Relaxed structures from a DFT study of atomic H adsorbed on Ru(0001) precovered with 15.7 Si per nm²

They can include metastable forms and reference structures, such as a clean host or a free molecule. Learned potentials proposed many of the starting structures, and made any amorphous part.

A slab (HRu100Si25), relaxed in rev-vdW-DF2 with the first 50 atoms held:
126
Lattice="13.5531 0 0 -6.7765 11.7373 0 0 0 25" pbc="T T F"
Ru 0 1.565 6
Ru 2.711 1.565 6
Ru 5.421 1.565 6
Ru 8.132 1.565 6
Ru 10.842 1.565 6
Ru -1.355 3.912 6
Ru 1.355 3.912 6
Ru 4.066 3.912 6
Ru 6.777 3.912 6
Ru 9.487 3.912 6
Ru -2.711 6.26 6
Ru 0 6.26 6
Ru 2.711 6.26 6
Ru 5.421 6.26 6
Ru 8.132 6.26 6
Ru -4.066 8.607 6
Ru -1.355 8.607 6
Ru 1.355 8.607 6
Ru 4.066 8.607 6
Ru 6.776 8.607 6
Ru -5.421 10.955 6
Ru -2.711 10.955 6
Ru 0 10.955 6
Ru 2.711 10.955 6
Ru 5.421 10.955 6
Ru 1.355 0.782 8.138
Ru 4.066 0.782 8.138
Ru 6.777 0.782 8.138
Ru 9.487 0.782 8.138
Ru 12.198 0.782 8.138
Ru 0 3.13 8.138
Ru 2.711 3.13 8.138
Ru 5.421 3.13 8.138
Ru 8.132 3.13 8.138
Ru 10.843 3.13 8.138
Ru -1.355 5.477 8.138
Ru 1.355 5.477 8.138
Ru 4.066 5.477 8.138
Ru 6.777 5.477 8.138
Ru 9.487 5.477 8.138
Ru -2.711 7.825 8.138
Ru 0 7.825 8.138
Ru 2.711 7.825 8.138
Ru 5.421 7.825 8.138
Ru 8.132 7.825 8.138
Ru -4.066 10.172 8.138
Ru -1.355 10.172 8.138
Ru 1.355 10.172 8.138
Ru 4.066 10.172 8.138
Ru 6.777 10.172 8.138
Ru 2.716 1.548 10.247
Ru 0.014 1.558 10.236
Ru 5.405 1.561 10.242
Ru 8.139 1.581 10.233
Ru 10.837 1.573 10.227
Ru -1.363 3.902 10.248
Ru 1.351 3.921 10.237
Ru 4.071 3.907 10.235
Ru -2.714 6.261 10.243
Ru 2.711 6.26 10.241
Ru -4.067 8.599 10.207
Ru -0.005 10.946 10.23
Ru 2.71 10.95 10.205
Ru -5.425 10.96 10.237
Ru -2.704 10.956 10.248
Ru 5.422 10.953 10.227
Ru 6.787 3.923 10.281
Ru 9.493 3.915 10.254
Ru 8.106 6.245 10.271
Ru 0.003 6.279 10.277
Ru 5.436 6.262 10.284
Ru -1.329 8.598 10.279
Ru 1.33 8.596 10.259
Ru 4.085 8.604 10.25
Ru 6.766 8.601 10.251
Ru 6.785 0.781 12.347
Ru 9.49 0.76 12.325
Ru 8.15 7.851 12.345
Ru -4.074 10.148 12.316
Ru 4.054 10.203 12.333
Ru 12.208 0.789 12.364
Ru 0.01 3.11 12.393
Ru 2.707 3.12 12.359
Ru 5.418 3.105 12.423
Ru -1.355 5.457 12.373
Ru 1.362 5.468 12.446
Ru 4.06 5.456 12.39
Ru -2.737 7.845 12.353
Ru 2.721 7.823 12.365
Ru -1.327 10.186 12.418
Ru 1.389 10.201 12.351
Ru 6.766 10.19 12.41
Ru 1.364 0.773 12.455
Ru 4.064 0.752 12.512
Ru 8.158 3.113 12.458
Ru 10.869 3.112 12.461
Ru 6.758 5.454 12.539
Ru 9.487 5.504 12.459
Ru 5.414 7.869 12.545
Ru 0.01 7.822 12.62
Si -2.738 6.378 14.318
Si 8.24 6.509 14.339
Si 1.658 8.844 14.328
Si 0.154 11.025 14.348
Si 8.238 1.406 14.368
Si 10.732 1.392 14.366
Si 0.044 1.46 14.448
Si 2.706 1.618 14.429
Si 6.774 3.475 14.401
Si 4.006 3.845 14.357
Si 1.388 3.872 14.4
Si 9.599 3.98 14.379
Si -0.126 5.9 14.387
Si 2.696 6.269 14.367
Si 5.154 6.366 14.375
Si -1.654 8.714 14.352
Si 6.973 8.684 14.36
Si 4.08 8.851 14.413
Si -2.886 10.795 14.386
Si -5.392 10.862 14.379
Si 5.297 11.049 14.376
Si 5.412 1.37 14.457
Si -1.318 3.638 14.479
H 9.532 6.837 15.364
Si 6.744 5.374 15.849
Si 0.057 7.828 15.783
